Relaxed structures: Fm-3m InTe(100) on P63/mcm Y5Si3(10-10)

6 cells of InTe(100) on 2 of Y5Si3(10-10), with [011] along [1-210]; the film is strained by −3.0% and −3.7% in the plane and +2.0% along its normal. The learned potential PET-MAD placed the film on the substrate, for up to three pairs of terminations. DFT then relaxed up to 6 Å on each side of the interface, with the rest of the substrate held and the rest of the film rigid, and the same atoms of each slab alone.

The interface (24 In, 24 Si, 24 Te and 40 Y atoms), relaxed in r2SCAN+rVV10:
112
Lattice="0 8.4368 0 -12.7556 0 0 0 0 38.4" pbc="T T F"
Y -11.173 2.402 6.668
Y -4.795 2.402 6.668
Y -7.967 6.036 6.67
Y -1.589 6.036 6.67
Si -7.977 3.218 6.86
Si -1.599 3.218 6.86
Si -11.164 5.213 6.865
Si -4.786 5.213 6.865
Y -7.974 1.034 8.503
Y -1.597 1.034 8.503
Y -11.163 7.401 8.505
Y -4.786 7.401 8.505
Y -9.565 4.219 9.199
Y -6.377 4.215 9.201
Y -3.187 4.219 9.199
Y 0.001 4.215 9.201
Si -11.155 1.646 9.488
Si -4.778 1.646 9.488
Si -7.971 6.79 9.491
Si -1.593 6.79 9.491
Si -7.972 2.544 11.162
Si -1.594 2.544 11.162
Si -11.162 5.892 11.163
Si -4.784 5.892 11.163
Y -9.567 0 11.581
Y -6.378 0 11.581
Y -3.189 0 11.581
Y 0 0 11.581
Y -11.161 3.192 12.238
Y -4.783 3.192 12.238
Y -7.972 5.245 12.238
Y -1.594 5.245 12.238
Si -11.161 0.895 14.016
Si -4.783 0.895 14.016
Y -7.972 2.165 14.016
Y -1.594 2.165 14.016
Y -11.161 6.272 14.016
Y -4.783 6.272 14.016
Si -7.972 7.542 14.016
Si -1.594 7.542 14.016
Y -11.15 3.194 15.789
Y -4.695 3.188 15.81
Y -7.922 5.222 15.778
Y -1.553 5.25 15.807
Y -6.403 0.064 16.45
Y -0.002 0.087 16.443
Y -9.565 8.337 16.432
Y -3.198 8.351 16.477
Si -8.077 2.507 16.885
Si -11.28 5.889 16.906
Si -4.838 5.889 16.917
Si -1.692 2.578 16.972
Si -11.034 1.644 18.325
Si -4.738 1.633 18.336
Si -1.469 6.809 18.373
Si -7.942 6.79 18.468
Y -6.415 4.104 18.723
Y -9.56 4.274 18.716
Y -0.029 4.218 18.899
Y -3.183 4.437 18.956
Y -1.678 0.945 19.532
Y -8.077 0.996 19.534
Y -11.136 7.45 19.498
Y -4.999 7.47 19.517
In -11.988 2.206 21.008
In -4.009 2.31 21.045
Te -10.759 4.929 21.414
Te -5.331 4.947 21.431
In -8.034 6.522 21.458
In -8.057 3.32 21.637
Te -1.638 4.827 21.79
Te -9.915 0.647 22.032
Te -6.114 0.708 21.995
In -12.74 7.302 22.123
In -3.309 7.311 22.09
Te -1.644 1.284 22.68
Te -8.057 3.018 24.589
In -1.685 4.808 24.844
In -5.946 0.779 25.103
Te -12.368 7.096 25.116
Te -3.746 7.094 25.084
In -10.168 0.785 25.164
In -10.196 5.05 25.192
In -5.92 5.049 25.191
Te -8.051 7.141 25.433
Te -12.239 2.9 25.474
Te -3.886 2.895 25.471
In -1.685 0.829 25.57
Te -10.177 0.791 28.547
Te -5.925 0.791 28.547
Te -1.673 0.791 28.547
Te -10.177 5.009 28.547
Te -5.925 5.009 28.547
Te -1.673 5.009 28.547
In -12.303 2.899 28.806
In -8.051 2.899 28.806
In -3.799 2.899 28.806
In -12.303 7.118 28.806
In -8.051 7.118 28.806
In -3.799 7.118 28.806
In -10.189 0.788 31.555
In -5.938 0.788 31.555
In -1.686 0.788 31.555
In -10.189 5.006 31.555
In -5.938 5.006 31.555
In -1.686 5.006 31.555
Te -12.315 2.897 31.95
Te -8.063 2.897 31.95
Te -3.811 2.897 31.95
Te -12.315 7.115 31.95
Te -8.063 7.115 31.95
Te -3.811 7.115 31.95

The strained slab of Fm-3m InTe(100) alone (24 In and 24 Te atoms), relaxed in r2SCAN+rVV10:
48
Lattice="0 8.4368 0 -12.7556 0 0 0 0 23.04" pbc="T T F"
Te -10.179 0.766 6.443
Te -5.927 0.766 6.443
Te -1.675 0.766 6.443
Te -10.179 4.985 6.443
Te -5.927 4.985 6.443
Te -1.675 4.985 6.443
In -12.305 2.875 6.811
In -8.053 2.875 6.811
In -3.801 2.875 6.811
In -12.305 7.093 6.811
In -8.053 7.093 6.811
In -3.801 7.093 6.811
In -10.176 0.767 9.563
In -5.925 0.767 9.563
In -1.673 0.767 9.563
In -10.176 4.985 9.563
In -5.925 4.985 9.563
In -1.673 4.985 9.563
Te -12.302 2.876 9.887
Te -8.05 2.876 9.887
Te -3.799 2.876 9.887
Te -12.302 7.095 9.887
Te -8.05 7.095 9.887
Te -3.799 7.095 9.887
Te -10.184 0.773 13.068
Te -5.933 0.773 13.068
Te -1.681 0.773 13.068
Te -10.184 4.991 13.068
Te -5.933 4.991 13.068
Te -1.681 4.991 13.068
In -12.31 2.882 13.328
In -8.058 2.882 13.328
In -3.806 2.882 13.328
In -12.31 7.1 13.328
In -8.058 7.1 13.328
In -3.806 7.1 13.328
In -10.197 0.77 16.078
In -5.945 0.77 16.078
In -1.693 0.77 16.078
In -10.197 4.988 16.078
In -5.945 4.988 16.078
In -1.693 4.988 16.078
Te -12.322 2.879 16.472
Te -8.07 2.879 16.472
Te -3.818 2.879 16.472
Te -12.322 7.098 16.472
Te -8.07 7.098 16.472
Te -3.818 7.098 16.472

The interface (24 In, 24 Si, 24 Te and 40 Y atoms), relaxed in r2SCAN+rVV10:
112
Lattice="0 8.4368 0 -12.7556 0 0 0 0 38.4" pbc="T T F"
Y -7.973 1.085 6.544
Y -1.595 1.085 6.544
Y -11.158 7.353 6.541
Y -4.78 7.353 6.541
Y -12.753 4.222 7.117
Y -9.56 4.218 7.111
Y -6.375 4.222 7.117
Y -3.182 4.218 7.111
Si -11.155 1.629 7.386
Si -4.778 1.629 7.386
Si -7.974 6.803 7.392
Si -1.596 6.803 7.392
Si -7.971 2.568 9.044
Si -1.594 2.568 9.044
Si -11.155 5.871 9.045
Si -4.777 5.871 9.045
Y -12.753 -0.001 9.484
Y -9.564 0.003 9.486
Y -6.375 -0.001 9.484
Y -3.186 0.003 9.486
Y -11.162 3.181 10.141
Y -4.784 3.181 10.141
Y -7.974 5.257 10.142
Y -1.596 5.257 10.142
Si -11.161 0.895 11.915
Si -4.783 0.895 11.915
Y -7.972 2.165 11.915
Y -1.594 2.165 11.915
Y -11.161 6.272 11.915
Y -4.783 6.272 11.915
Si -7.972 7.542 11.915
Si -1.594 7.542 11.915
Y -11.161 3.192 13.693
Y -4.783 3.192 13.693
Y -7.972 5.245 13.693
Y -1.594 5.245 13.693
Y -9.567 0 14.35
Y -6.378 0 14.35
Y -3.189 0 14.35
Y 0 0 14.35
Si -1.595 2.558 14.726
Si -4.82 5.873 14.749
Si -7.973 2.563 14.804
Si -11.124 5.873 14.75
Si -1.595 6.809 16.404
Si -11.174 1.646 16.479
Si -4.77 1.647 16.478
Si -7.973 6.774 16.506
Y -3.188 4.231 16.67
Y -0.001 4.23 16.67
Y -9.576 4.197 16.85
Y -6.37 4.198 16.849
Y -1.594 1.067 17.302
Y -11.128 7.365 17.323
Y -4.815 7.366 17.321
Y -7.971 1.029 17.415
Si -1.594 3.384 18.923
Si -11.272 5.174 19.05
Si -4.673 5.176 19.049
Si -7.972 3.211 19.162
Y -1.596 6.22 19.29
Y -11.426 2.337 19.48
Y -4.518 2.339 19.482
Y -7.975 6.048 19.625
In -11.088 7.675 20.341
In -4.872 7.677 20.336
Te -1.597 1.129 20.362
In -7.977 0.708 20.517
In -12.302 4.392 21.836
In -3.648 4.397 21.841
In -7.971 3.753 21.941
Te -10.13 1.752 22.269
Te -5.816 1.752 22.267
Te -1.591 6.601 22.253
Te -9.908 6.143 22.373
Te -6.04 6.148 22.375
In -1.573 2.222 23.902
In -10.116 2.133 25.31
In -5.812 2.132 25.306
In -10.147 6.422 25.337
In -5.779 6.421 25.341
In -1.587 6.377 25.327
Te -12.186 4.269 25.508
Te -7.965 4.257 25.456
Te -3.742 4.266 25.497
Te -12.211 0.06 25.593
Te -3.718 0.06 25.591
Te -7.964 0.031 25.665
Te -10.088 2.143 28.664
Te -5.836 2.143 28.664
Te -1.584 2.143 28.664
Te -10.088 6.361 28.664
Te -5.836 6.361 28.664
Te -1.584 6.361 28.664
In -12.214 0.033 28.923
In -7.962 0.033 28.923
In -3.71 0.033 28.923
In -12.214 4.251 28.923
In -7.962 4.251 28.923
In -3.71 4.251 28.923
In -10.1 2.14 31.673
In -5.848 2.14 31.673
In -1.596 2.14 31.673
In -10.1 6.358 31.673
In -5.848 6.358 31.673
In -1.596 6.358 31.673
Te -12.225 0.031 32.067
Te -7.973 0.031 32.067
Te -3.722 0.031 32.067
Te -12.225 4.249 32.067
Te -7.973 4.249 32.067
Te -3.722 4.249 32.067

The interface (24 In, 24 Si, 24 Te and 40 Y atoms), relaxed in r2SCAN+rVV10:
112
Lattice="0 8.4368 0 -12.7556 0 0 0 0 38.4" pbc="T T F"
Si -7.964 2.404 6.727
Si -1.586 2.404 6.727
Si -11.147 6.027 6.729
Si -4.77 6.027 6.729
Y -9.567 0.005 7.137
Y -3.19 0.005 7.137
Y -6.379 8.428 7.137
Y -0.001 8.428 7.137
Y -11.176 3.236 7.568
Y -4.799 3.236 7.568
Y -7.991 5.195 7.566
Y -1.613 5.195 7.566
Si -11.165 0.955 9.495
Si -4.787 0.955 9.495
Y -7.975 2.166 9.527
Y -1.597 2.166 9.527
Y -11.162 6.266 9.527
Y -4.785 6.266 9.527
Si -7.978 7.477 9.494
Si -1.6 7.477 9.494
Y -11.165 3.198 11.281
Y -4.788 3.198 11.281
Y -7.971 5.238 11.28
Y -1.594 5.238 11.28
Y -9.567 0 11.936
Y -6.378 0 11.936
Y -3.189 0 11.936
Y 0 0 11.936
Si -7.972 2.557 12.379
Si -1.594 2.557 12.379
Si -11.161 5.88 12.379
Si -4.783 5.88 12.379
Si -11.161 1.662 13.929
Si -4.783 1.662 13.929
Si -7.972 6.775 13.929
Si -1.594 6.775 13.929
Y -9.567 4.218 14.372
Y -6.378 4.218 14.372
Y -3.189 4.218 14.372
Y 0 4.218 14.372
Y -7.972 1.03 15.036
Y -1.582 1.041 15.048
Y -11.162 7.409 15.032
Y -4.799 7.397 15.045
Y -11.157 2.085 16.783
Y -4.703 2.052 16.786
Si -8.043 3.3 16.821
Si -1.662 3.313 16.823
Si -11.093 5.143 16.817
Si -4.718 5.128 16.825
Y -7.981 6.359 16.783
Y -1.676 6.388 16.776
Y -7.978 0.996 18.623
Y -11.18 7.45 18.614
Y -1.614 1.073 18.813
Y -4.764 7.38 18.793
Y -6.322 4.112 19.124
Y -0.06 4.335 19.122
Y -9.572 4.231 19.391
Si -4.589 1.719 19.478
Si -11.289 1.826 19.492
Si -7.845 6.625 19.491
Si -1.761 6.735 19.46
Y -3.193 4.235 19.583
In -7.611 2.19 21.543
In -11.564 6.272 21.536
In -3.223 6.534 21.942
In -3.219 1.943 21.995
In -11.669 2.116 22.097
In -7.513 6.346 22.098
Te -5.407 4.2 22.24
Te -1.025 4.261 22.22
Te -0.958 8.393 22.438
Te -5.486 0.074 22.466
Te -9.59 0.012 22.606
Te -9.586 4.229 22.677
In -5.354 0.024 25.414
In -1.09 0.02 25.393
In -5.363 4.23 25.38
In -1.079 4.252 25.375
In -9.597 0.022 25.51
Te -3.224 2.112 25.715
In -9.6 4.242 25.706
Te -3.219 6.369 25.706
Te -11.734 2.105 25.855
Te -7.476 2.109 25.893
Te -11.721 6.373 25.878
Te -7.463 6.373 25.863
Te -9.598 0.028 28.956
Te -5.346 0.028 28.956
Te -1.094 0.028 28.956
Te -9.598 4.246 28.956
Te -5.346 4.246 28.956
Te -1.094 4.246 28.956
In -11.724 2.136 29.216
In -7.472 2.136 29.216
In -3.22 2.136 29.216
In -11.724 6.355 29.216
In -7.472 6.355 29.216
In -3.22 6.355 29.216
In -9.61 0.025 31.965
In -5.358 0.025 31.965
In -1.106 0.025 31.965
In -9.61 4.243 31.965
In -5.358 4.243 31.965
In -1.106 4.243 31.965
Te -11.735 2.134 32.359
Te -7.484 2.134 32.359
Te -3.232 2.134 32.359
Te -11.735 6.352 32.359
Te -7.484 6.352 32.359
Te -3.232 6.352 32.359
